Relaxed structures: I4/mmm Sr4As2O(001) on R3m Ga3PO7(11-20)

4 cells of Sr4As2O(001) on 3 of Ga3PO7(11-20), with [1-10] along [0001]; the film is strained by −0.1% and −1.6% in the plane and +0.6% along its normal. The learned potential PET-MAD placed the film on the substrate, for up to three pairs of terminations. DFT then relaxed up to 6 Å on each side of the interface, with the rest of the substrate held and the rest of the film rigid, and the same atoms of each slab alone.

The interface (24 As, 45 Ga, 117 O, 15 P and 48 Sr atoms), relaxed in r2SCAN+rVV10:
249
Lattice="2.9771 6.041 0 -12.2581 6.041 0 0 0 56" pbc="T T F"
O -6.912 5.592 6.676
O -1.834 5.592 6.676
O -9.013 11.633 6.676
O -2.55 2.172 6.996
O -9.729 8.213 6.996
O -4.651 8.213 6.996
Ga -0.999 0.81 7.152
Ga -8.178 6.851 7.152
Ga -3.1 6.851 7.152
O -4.5 3.773 7.444
O 0.578 3.773 7.444
O -6.602 9.814 7.444
P -3.646 2.618 8.006
Ga -5.679 5.201 8.005
Ga -0.601 5.201 8.005
P -10.825 8.659 8.006
P -5.747 8.659 8.006
Ga -7.78 11.242 8.005
O 0.347 1.507 8.298
O -6.832 7.548 8.298
O -1.754 7.548 8.298
O -9.196 6.177 8.519
O -4.117 6.177 8.519
O 0.961 6.177 8.519
O -3.069 2.864 9.399
O -10.249 8.905 9.399
O -5.17 8.905 9.399
O -6.615 5.067 9.689
O -1.537 5.067 9.689
O -8.716 11.108 9.689
Ga -7.94 6.41 9.91
Ga -2.862 6.41 9.91
Ga 2.216 6.41 9.91
Ga -6.938 3.46 10.676
Ga -1.86 3.46 10.676
Ga -9.039 9.501 10.676
O -0.625 2.02 10.77
O -7.805 8.061 10.77
O -2.726 8.061 10.77
O -9.081 5.498 11.038
O -4.002 5.498 11.038
O 1.076 5.498 11.038
Ga -4.533 2.241 12.243
Ga 0.545 2.241 12.243
O -2.912 3.157 12.243
O -5.603 4.089 12.243
O -0.524 4.089 12.243
P -9.985 5.502 12.243
P -4.906 5.502 12.243
P 0.172 5.502 12.243
O -11.116 6.506 12.243
O -6.038 6.506 12.243
O -0.959 6.506 12.243
Ga -6.634 8.282 12.243
O -10.092 9.198 12.243
O -5.013 9.198 12.243
O -7.704 10.13 12.243
O -9.153 5.539 13.506
O -4.075 5.539 13.506
O 1.004 5.539 13.506
O -0.585 2.01 13.741
O -7.764 8.051 13.741
O -2.686 8.051 13.741
Ga -6.923 3.419 13.781
Ga -1.845 3.419 13.781
Ga -9.024 9.46 13.781
Ga -0.794 0.398 14.649
Ga -7.974 6.439 14.649
Ga -2.895 6.439 14.649
O -6.714 5.03 14.69
O -1.635 5.03 14.69
O -8.815 11.071 14.69
O -3.024 2.518 14.924
O -10.204 8.559 14.924
O -5.126 8.559 14.924
O 0.526 1.068 16.188
P -3.856 2.481 16.188
P 1.223 2.481 16.188
O -4.987 3.486 16.188
O 0.091 3.486 16.188
Ga -10.662 5.261 16.188
Ga -5.584 5.261 16.188
Ga -0.505 5.261 16.188
O -9.041 6.177 16.188
O -3.963 6.177 16.188
O 1.116 6.177 16.188
O -6.653 7.109 16.188
O -1.575 7.109 16.188
P -5.957 8.522 16.188
O -7.088 9.527 16.188
O -3.024 2.518 17.451
O -10.204 8.559 17.451
O -5.126 8.559 17.451
Ga -0.794 0.398 17.726
O -6.714 5.03 17.686
O -1.635 5.03 17.686
Ga -7.974 6.439 17.726
Ga -2.895 6.439 17.726
O -8.815 11.071 17.686
O -0.585 2.01 18.634
Ga -6.923 3.419 18.595
Ga -1.845 3.419 18.595
O -7.764 8.051 18.634
O -2.686 8.051 18.634
Ga -9.024 9.46 18.595
O -9.153 5.539 18.869
O -4.075 5.539 18.869
O 1.004 5.539 18.869
Ga -4.533 2.241 20.133
Ga 0.545 2.241 20.133
O -2.912 3.157 20.133
O -5.603 4.089 20.133
O -0.524 4.089 20.133
P -9.985 5.502 20.133
P -4.906 5.502 20.133
P 0.172 5.502 20.133
O -11.116 6.506 20.133
O -6.038 6.506 20.133
O -0.959 6.506 20.133
Ga -6.634 8.282 20.133
O -10.092 9.198 20.133
O -5.013 9.198 20.133
O -7.704 10.13 20.133
O -4.092 5.521 21.424
O 0.982 5.548 21.413
O -9.209 5.552 21.439
O -2.764 7.982 21.528
O -0.573 2.047 21.608
Ga -1.864 3.418 21.65
O -7.756 7.979 21.594
Ga -6.899 3.445 21.671
Ga -8.977 9.403 21.673
Ga -0.8 0.438 22.492
O -1.604 5.02 22.541
Ga -2.87 6.443 22.544
O -6.829 5.095 22.556
O -8.919 11.046 22.582
Ga -8.126 6.456 22.696
O -5.201 8.586 22.725
O -2.985 2.514 22.821
O -9.861 8.196 22.896
O -5.191 3.46 23.555
O -7.389 9.4 23.849
O 0.378 1.241 23.94
Ga -5.538 5.282 23.901
Ga -0.394 5.298 23.905
P -6.125 8.558 23.913
P -4.003 2.579 23.957
O 0.729 3.724 23.95
O 1.087 6.37 24.037
O -1.619 7.158 24.046
O -3.848 6.02 24.112
O -6.647 7.118 24.114
P -10.822 8.426 24.065
Ga -7.874 11.166 24.139
O -9.037 5.705 24.349
O -5.352 8.947 25.211
O -3.46 3.002 25.298
O -10.244 8.245 25.447
Ga -0.818 0.834 25.491
O -6.167 5.042 25.61
O -1.099 5.012 25.557
Ga -2.675 5.914 25.628
O -8.942 11.395 25.623
Ga -7.977 4.736 25.708
Sr 1.051 4.148 26.59
Sr -6.384 7.461 26.951
Sr -4.928 3.445 27.141
Sr -10.486 6.347 27.36
As -1.224 1.552 27.732
As -3.359 6.385 27.834
As -7.892 4.721 28.115
As -8.969 9.057 28.272
O -4.532 3.17 29.874
Sr -2.208 3.913 29.96
Sr -0.73 6.915 29.962
Sr 0.868 2.419 30.246
Sr 2.327 5.36 30.181
Sr -3.874 8.461 30.18
Sr -5.331 5.435 30.253
Sr -8.384 6.935 30.336
Sr -6.947 9.916 30.293
O -0.006 4.685 30.41
O -10.676 6.183 30.439
O -6.071 7.655 30.519
As -1.467 1.64 32.388
As -7.596 4.66 32.388
As -3.043 6.171 32.388
As -9.172 9.191 32.388
Sr -4.532 3.151 32.995
Sr 0.021 4.661 32.995
Sr -10.661 6.171 32.995
Sr -6.108 7.681 32.995
Sr -1.468 1.641 35.509
Sr -7.597 4.662 35.509
Sr -3.044 6.172 35.509
Sr -9.173 9.192 35.509
As -4.532 3.151 36.117
As 0.021 4.661 36.117
As -10.661 6.171 36.117
As -6.108 7.682 36.117
O -1.467 1.642 38.35
O -7.596 4.662 38.35
O -3.043 6.173 38.35
O -9.172 9.193 38.35
Sr 0.809 2.396 38.352
Sr -2.256 3.907 38.351
Sr -5.32 5.417 38.352
Sr 2.297 5.417 38.351
Sr -8.386 6.927 38.351
Sr -0.767 6.927 38.352
Sr -3.832 8.437 38.351
Sr -6.896 9.947 38.352
As -4.532 3.15 40.586
As 0.021 4.66 40.586
As -10.661 6.171 40.586
As -6.108 7.681 40.586
Sr -1.467 1.64 41.192
Sr -7.596 4.661 41.192
Sr -3.043 6.171 41.192
Sr -9.172 9.192 41.192
Sr -4.533 3.151 43.707
Sr 0.02 4.662 43.707
Sr -10.662 6.172 43.707
Sr -6.109 7.682 43.707
As -1.468 1.641 44.315
As -7.597 4.661 44.315
As -3.044 6.171 44.315
As -9.172 9.192 44.315
Sr 0.806 2.395 46.57
Sr -2.254 3.907 46.572
Sr -5.323 5.415 46.57
Sr 2.299 5.417 46.572
Sr -8.383 6.927 46.572
Sr -0.77 6.925 46.57
Sr -3.83 8.438 46.572
Sr -6.899 9.946 46.57
O -4.529 3.15 46.687
O 0.024 4.66 46.687
O -10.658 6.17 46.687
O -6.105 7.68 46.687
As -1.466 1.635 48.779
As -7.595 4.655 48.779
As -3.042 6.166 48.779
As -9.171 9.186 48.779
Sr -4.533 3.156 49.314
Sr 0.02 4.666 49.314
Sr -10.662 6.176 49.314
Sr -6.109 7.686 49.314

The strained slab of I4/mmm Sr4As2O(001) alone (24 As, 12 O and 48 Sr atoms), relaxed in r2SCAN+rVV10:
84
Lattice="2.9771 6.041 0 -12.2581 6.041 0 0 0 35.84" pbc="T T F"
Sr -4.511 3.157 6.969
Sr 0.044 4.666 6.969
Sr -10.64 6.178 6.969
Sr -6.087 7.687 6.969
As -1.446 1.645 7.481
As -7.575 4.666 7.481
As -3.022 6.176 7.481
As -9.152 9.196 7.481
O -4.511 3.156 9.555
O 0.042 4.666 9.557
O -10.64 6.177 9.557
O -6.087 7.687 9.555
Sr 0.839 2.403 9.692
Sr -2.231 3.902 9.69
Sr -5.29 5.424 9.691
Sr 2.316 5.43 9.691
Sr -8.36 6.922 9.69
Sr -0.755 6.929 9.69
Sr -3.813 8.45 9.69
Sr -6.884 9.949 9.69
As -1.446 1.646 11.967
As -7.575 4.667 11.967
As -3.022 6.177 11.967
As -9.151 9.198 11.967
Sr -4.511 3.157 12.574
Sr 0.042 4.667 12.574
Sr -10.64 6.178 12.574
Sr -6.087 7.688 12.574
Sr -1.447 1.648 15.088
Sr -7.576 4.668 15.088
Sr -3.023 6.178 15.088
Sr -9.152 9.199 15.088
As -4.511 3.157 15.696
As 0.042 4.667 15.696
As -10.64 6.178 15.696
As -6.087 7.688 15.696
O -1.446 1.648 17.929
Sr 0.831 2.402 17.931
Sr -2.235 3.913 17.93
O -7.575 4.669 17.929
Sr -5.298 5.423 17.931
Sr 2.318 5.423 17.93
O -3.022 6.179 17.929
Sr -8.364 6.934 17.93
Sr -0.745 6.933 17.931
Sr -3.811 8.444 17.93
O -9.151 9.199 17.929
Sr -6.874 9.954 17.931
As -4.51 3.157 20.165
As 0.043 4.667 20.165
As -10.639 6.177 20.165
As -6.086 7.687 20.165
Sr -1.446 1.647 20.771
Sr -7.575 4.667 20.771
Sr -3.022 6.178 20.771
Sr -9.151 9.198 20.771
Sr -4.511 3.158 23.286
Sr 0.042 4.668 23.286
Sr -10.64 6.178 23.286
Sr -6.087 7.689 23.286
As -1.446 1.647 23.894
As -7.575 4.667 23.894
As -3.022 6.178 23.894
As -9.151 9.198 23.894
Sr 0.828 2.401 26.149
Sr -5.302 5.421 26.149
Sr -0.749 6.932 26.149
Sr -6.878 9.952 26.149
Sr -2.233 3.913 26.151
Sr 2.32 5.423 26.151
Sr -8.362 6.934 26.151
Sr -3.809 8.444 26.151
O -4.507 3.156 26.266
O 0.046 4.666 26.266
O -10.636 6.177 26.266
O -6.083 7.687 26.266
As -1.444 1.641 28.359
As -7.574 4.662 28.359
As -3.021 6.172 28.359
As -9.149 9.192 28.359
Sr -4.512 3.162 28.893
Sr 0.041 4.672 28.893
Sr -10.641 6.183 28.893
Sr -6.088 7.693 28.893

The interface (24 As, 45 Ga, 117 O, 15 P and 48 Sr atoms), relaxed in r2SCAN+rVV10:
249
Lattice="2.9771 6.041 0 -12.2581 6.041 0 0 0 56" pbc="T T F"
O -6.215 5.158 6.552
O -1.137 5.158 6.552
O -8.316 11.199 6.552
O -3.241 2.683 6.896
O -10.421 8.724 6.896
O -5.342 8.724 6.896
Ga -6.81 3.605 6.957
Ga -1.731 3.605 6.957
Ga -8.911 9.646 6.957
O -5.353 3.301 8.146
O -0.274 3.301 8.146
O -7.454 9.342 8.146
P -4.025 2.513 8.247
P 1.054 2.513 8.247
Ga -10.577 5.542 8.248
Ga -5.498 5.542 8.248
Ga -0.42 5.542 8.248
P -6.126 8.554 8.247
O -8.943 6.174 8.273
O -3.864 6.174 8.273
O 1.214 6.174 8.273
O -11.637 7.12 8.373
O -6.559 7.12 8.373
O -1.481 7.12 8.373
O -3.169 2.976 9.389
O -10.349 9.017 9.389
O -5.271 9.017 9.389
O -6.618 5.052 9.739
O -1.54 5.052 9.739
O -8.719 11.093 9.739
Ga -7.96 6.404 9.762
Ga -2.882 6.404 9.762
Ga 2.196 6.404 9.762
O -0.617 2.017 10.696
Ga -6.904 3.471 10.674
Ga -1.825 3.471 10.674
O -7.797 8.058 10.696
O -2.719 8.058 10.696
Ga -9.005 9.512 10.674
O -9.111 5.531 10.969
O -4.033 5.531 10.969
O 1.045 5.531 10.969
Ga -4.533 2.241 12.198
Ga 0.545 2.241 12.198
O -2.912 3.157 12.198
O -5.603 4.089 12.198
O -0.524 4.089 12.198
P -9.985 5.502 12.198
P -4.906 5.502 12.198
P 0.172 5.502 12.198
O -11.116 6.506 12.198
O -6.038 6.506 12.198
O -0.959 6.506 12.198
Ga -6.634 8.282 12.198
O -10.092 9.198 12.198
O -5.013 9.198 12.198
O -7.704 10.13 12.198
O -9.153 5.539 13.461
O -4.075 5.539 13.461
O 1.004 5.539 13.461
O -0.585 2.01 13.696
Ga -6.923 3.419 13.736
Ga -1.845 3.419 13.736
O -7.764 8.051 13.696
O -2.686 8.051 13.696
Ga -9.024 9.46 13.736
Ga -0.794 0.398 14.605
O -6.714 5.03 14.645
O -1.635 5.03 14.645
Ga -7.974 6.439 14.605
Ga -2.895 6.439 14.605
O -8.815 11.071 14.645
O -3.024 2.518 14.88
O -10.204 8.559 14.88
O -5.126 8.559 14.88
O 0.526 1.068 16.143
P -3.856 2.481 16.143
P 1.223 2.481 16.143
O -4.987 3.486 16.143
O 0.091 3.486 16.143
Ga -10.662 5.261 16.143
Ga -5.584 5.261 16.143
Ga -0.505 5.261 16.143
O -9.041 6.177 16.143
O -3.963 6.177 16.143
O 1.116 6.177 16.143
O -6.653 7.109 16.143
O -1.575 7.109 16.143
P -5.957 8.522 16.143
O -7.088 9.527 16.143
O -3.024 2.518 17.407
O -10.204 8.559 17.407
O -5.126 8.559 17.407
O -6.714 5.03 17.641
O -1.635 5.03 17.641
O -8.815 11.071 17.641
Ga -0.794 0.398 17.681
Ga -7.974 6.439 17.681
Ga -2.895 6.439 17.681
O -0.585 2.01 18.59
Ga -6.923 3.419 18.55
Ga -1.845 3.419 18.55
O -7.764 8.051 18.59
O -2.686 8.051 18.59
Ga -9.024 9.46 18.55
O -9.153 5.539 18.825
O -4.075 5.539 18.825
O 1.004 5.539 18.825
Ga -4.533 2.241 20.088
Ga 0.545 2.241 20.088
O -2.912 3.157 20.088
O -5.603 4.089 20.088
O -0.524 4.089 20.088
P -9.985 5.502 20.088
P -4.906 5.502 20.088
P 0.172 5.502 20.088
O -11.116 6.506 20.088
O -6.038 6.506 20.088
O -0.959 6.506 20.088
Ga -6.634 8.282 20.088
O -10.092 9.198 20.088
O -5.013 9.198 20.088
O -7.704 10.13 20.088
O 1.003 5.554 21.347
O -9.152 5.573 21.363
O -4.074 5.557 21.356
O -2.77 8.028 21.543
O -0.495 2.008 21.586
Ga -1.775 3.398 21.588
O -7.834 8.025 21.614
Ga -9.023 9.512 21.607
Ga -3.988 9.458 21.613
O -6.696 5.037 22.469
O -8.777 11.139 22.458
Ga -0.851 0.423 22.571
O -1.71 4.979 22.581
Ga -7.963 6.407 22.591
Ga -2.893 6.48 22.57
O -5.516 8.99 22.68
O -2.603 2.209 22.779
O -10.317 8.973 22.839
O -4.596 3.524 23.366
Ga -5.32 5.19 23.683
P -3.667 2.439 23.836
O -11.546 7.11 23.892
Ga -10.709 5.384 23.966
Ga -0.566 5.372 23.994
O -4.032 6.402 23.988
O -1.479 7.165 23.973
P -6.217 8.661 23.971
P 1.179 2.513 24.052
O 1.164 5.94 24.066
O -6.621 7.188 24.075
O -8.877 5.762 24.174
O -7.575 9.419 24.194
O -0.141 3.288 24.252
O -3.054 2.802 25.22
O -5.347 9.082 25.19
O -5.985 4.77 25.358
O -10.227 8.67 25.352
Ga -7.819 4.899 25.642
O -8.496 11.32 25.665
O -1.033 5.075 25.756
Ga -1.305 3.304 25.973
Ga -8.566 9.516 26.003
Sr -5.067 6.922 26.282
Sr 1.259 5.57 26.454
Sr -4.746 3.336 27.048
Sr -10.441 6.796 27.378
As -1.115 2.154 28.005
As -7.631 5.339 27.978
As -2.85 6.748 28.189
As -8.97 9.595 28.293
Sr -2.07 4.477 30.141
Sr -5.094 5.973 30.27
O -10.499 6.695 30.314
Sr -8.16 7.412 30.346
Sr -0.622 7.441 30.275
Sr -3.68 8.949 30.292
Sr -6.696 10.43 30.285
Sr 0.969 2.952 30.354
O -4.358 3.682 30.425
Sr 2.455 5.952 30.366
O 0.21 5.198 30.611
O -5.934 8.201 30.67
As -1.288 2.168 32.48
As -7.418 5.188 32.48
As -2.865 6.698 32.48
As -8.993 9.719 32.48
Sr -4.353 3.678 33.086
Sr 0.2 5.189 33.086
Sr -10.482 6.699 33.086
Sr -5.929 8.209 33.086
Sr -1.289 2.169 35.601
Sr -7.418 5.189 35.601
Sr -2.865 6.7 35.601
Sr -8.994 9.72 35.601
As -4.353 3.679 36.209
As 0.2 5.189 36.209
As -10.482 6.699 36.209
As -5.929 8.209 36.209
O -1.289 2.17 38.441
Sr 0.988 2.924 38.444
Sr -2.078 4.434 38.443
O -7.418 5.19 38.441
Sr -5.141 5.944 38.444
Sr 2.475 5.945 38.443
O -2.865 6.7 38.441
Sr -8.207 7.455 38.443
Sr -0.588 7.455 38.444
Sr -3.654 8.965 38.443
O -8.994 9.721 38.441
Sr -6.717 10.475 38.444
As -4.353 3.678 40.678
As 0.2 5.188 40.678
As -10.482 6.698 40.678
As -5.929 8.209 40.678
Sr -1.289 2.168 41.284
Sr -7.418 5.189 41.284
Sr -2.865 6.699 41.284
Sr -8.994 9.719 41.284
Sr -4.354 3.679 43.799
Sr 0.199 5.189 43.799
Sr -10.483 6.7 43.799
Sr -5.93 8.21 43.799
As -1.289 2.168 44.406
As -7.418 5.189 44.406
As -2.865 6.699 44.406
As -8.994 9.72 44.406
Sr 0.985 2.922 46.662
Sr -2.075 4.435 46.664
Sr -5.144 5.943 46.662
Sr 2.478 5.945 46.664
Sr -8.204 7.455 46.664
Sr -0.591 7.453 46.662
Sr -3.651 8.965 46.664
Sr -6.72 10.474 46.662
O -4.35 3.677 46.779
O 0.203 5.188 46.779
O -10.479 6.698 46.779
O -5.926 8.208 46.779
As -1.287 2.163 48.871
As -7.416 5.183 48.871
As -2.863 6.693 48.871
As -8.992 9.714 48.871
Sr -4.354 3.683 49.406
Sr 0.199 5.194 49.406
Sr -10.483 6.704 49.406
Sr -5.93 8.214 49.406
